Relaxed crystal structures

Be2Si2AsP3 (C2), relaxed in r2SCANh:
{"group": "C2", "cell": {"a": 11.501, "b": 5.159, "c": 5.169, "beta": 116.54}, "sites": [["Be", "4c", 0.1279, 0, 0.8703], ["Si", "4c", 0.1268, 0.4869, 0.3824], ["As", "2a", 0, 0.7606, 0], ["P", "2b", 0, 0.2287, 0.5], ["P", "4c", 0.25, 0.2425, 0.2382]]}

ZnAsP (Pna21), relaxed in r2SCANh:
{"group": "Pna2_1", "cell": {"a": 9.521, "b": 5.238, "c": 5.182}, "sites": [["Zn", "4a", 0.1385, 0.0912, 0.26], ["As", "4a", 0.1369, 0.4267, 0.5981], ["P", "4a", -0.003, 0.2544, 0.9234]]}

ZnAs2 (Pna21), relaxed in r2SCANh:
{"group": "Pna2_1", "cell": {"a": 9.679, "b": 5.387, "c": 5.355}, "sites": [["Zn", "4a", 0.1466, 0.1001, 0.26], ["As", "4a", 0.1402, 0.4236, 0.5894], ["As", "4a", -0.0028, 0.2468, 0.9202]]}

Zn2Ge2AsP3 (C2), relaxed in r2SCANh:
{"group": "C2", "cell": {"a": 12.114, "b": 5.493, "c": 5.511, "beta": 116.84}, "sites": [["Zn", "4c", 0.1289, 0, 0.8701], ["Ge", "4c", 0.1264, 0.4872, 0.3813], ["As", "2a", 0, 0.7423, 0], ["P", "2b", 0, 0.2469, 0.5], ["P", "4c", 0.2498, 0.2411, 0.2573]]}

ZnGeAsP (Cc), relaxed in r2SCANh:
{"group": "Cc", "cell": {"a": 7.857, "b": 7.858, "c": 6.746, "beta": 125.96}, "sites": [["Zn", "4a", 0.125, 0.8842, 0], ["Ge", "4a", 0.6119, 0.8702, 0.0002], ["As", "4a", 0.7404, 0.8753, 0.7499], ["P", "4a", 0.7447, 0.3712, 0.7504]]}

ZnGa2SiAs4 (I-42m), relaxed in r2SCANh:
{"group": "I-42m", "cell": {"a": 5.631, "c": 11.098}, "sites": [["Zn", "2a", 0, 0, 0], ["Si", "2b", 0, 0, 0.5], ["Ga", "4d", 0, 0.5, 0.25], ["As", "8i", 0.2571, 0.2571, 0.122]]}

CuGaSi2AsP3 (P1), relaxed in r2SCANh:
{"group": "P1", "cell": {"a": 5.35, "b": 5.363, "c": 6.484, "alpha": 65.83, "beta": 65.65, "gamma": 89.99}, "sites": [["Cu", "1a", 0, 0, 0], ["Ga", "1a", 0.7494, 0.2602, 0.5166], ["Si", "1a", 0.5147, 0.5141, 0.0084], ["Si", "1a", 0.2607, 0.7488, 0.5165], ["As", "1a", 0.1429, 0.1269, 0.2507], ["P", "1a", 0.6273, 0.6423, 0.2547], ["P", "1a", 0.3723, 0.867, 0.7704], ["P", "1a", 0.8857, 0.3876, 0.7706]]}

HgZnSi2As3P (P1), relaxed in r2SCANh:
{"group": "P1", "cell": {"a": 5.662, "b": 5.69, "c": 6.762, "alpha": 65.28, "beta": 64.88, "gamma": 90.11}, "sites": [["Hg", "1a", 0, 0, 0], ["Zn", "1a", 0.7624, 0.2408, 0.5163], ["Si", "1a", 0.5135, 0.4829, 0.0052], ["Si", "1a", 0.25, 0.7292, 0.5128], ["As", "1a", 0.1524, 0.1147, 0.2691], ["As", "1a", 0.6013, 0.5915, 0.2705], ["As", "1a", 0.3979, 0.8381, 0.7494], ["P", "1a", 0.8757, 0.399, 0.7488]]}

HgAsP (Pna21), relaxed in r2SCANh:
{"group": "Pna2_1", "cell": {"a": 10.156, "b": 5.549, "c": 5.352}, "sites": [["Hg", "4a", 0.1444, 0.0976, 0.26], ["As", "4a", 0.1262, 0.432, 0.6145], ["P", "4a", -0.0072, 0.2678, 0.9254]]}

HgZnSi2As3P (Pc), relaxed in r2SCANh:
{"group": "Pc", "cell": {"a": 8.037, "b": 8.037, "c": 6.771, "beta": 126.7}, "sites": [["Hg", "2a", 0.125, 0.8674, 0], ["Zn", "2a", 0.6403, 0.3872, -0.0096], ["Si", "2a", 0.6302, 0.8667, -0.0025], ["Si", "2a", 0.1226, 0.3766, -0.0092], ["As", "2a", 0.724, 0.8804, 0.7252], ["As", "2a", 0.2556, 0.3992, 0.7637], ["As", "2a", 0.2679, 0.8566, 0.7437], ["P", "2a", 0.7684, 0.3655, 0.7445]]}

HgZnSi2As3P (Pc), relaxed in r2SCANh:
{"group": "Pn", "cell": {"a": 7.969, "b": 6.768, "c": 6.498, "beta": 90.28}, "sites": [["Hg", "2a", 0.625, 0.8354, 0], ["Zn", "2a", 0.8665, 0.3542, -0.0052], ["Si", "2a", 0.1128, 0.8163, -0.0077], ["Si", "2a", 0.3646, 0.3231, 0.0038], ["As", "2a", 0.1108, 0.8013, 0.3567], ["P", "2a", 0.385, 0.3257, 0.3536], ["As", "2a", 0.6188, 0.8457, 0.4007], ["As", "2a", 0.8512, 0.3526, 0.3734]]}
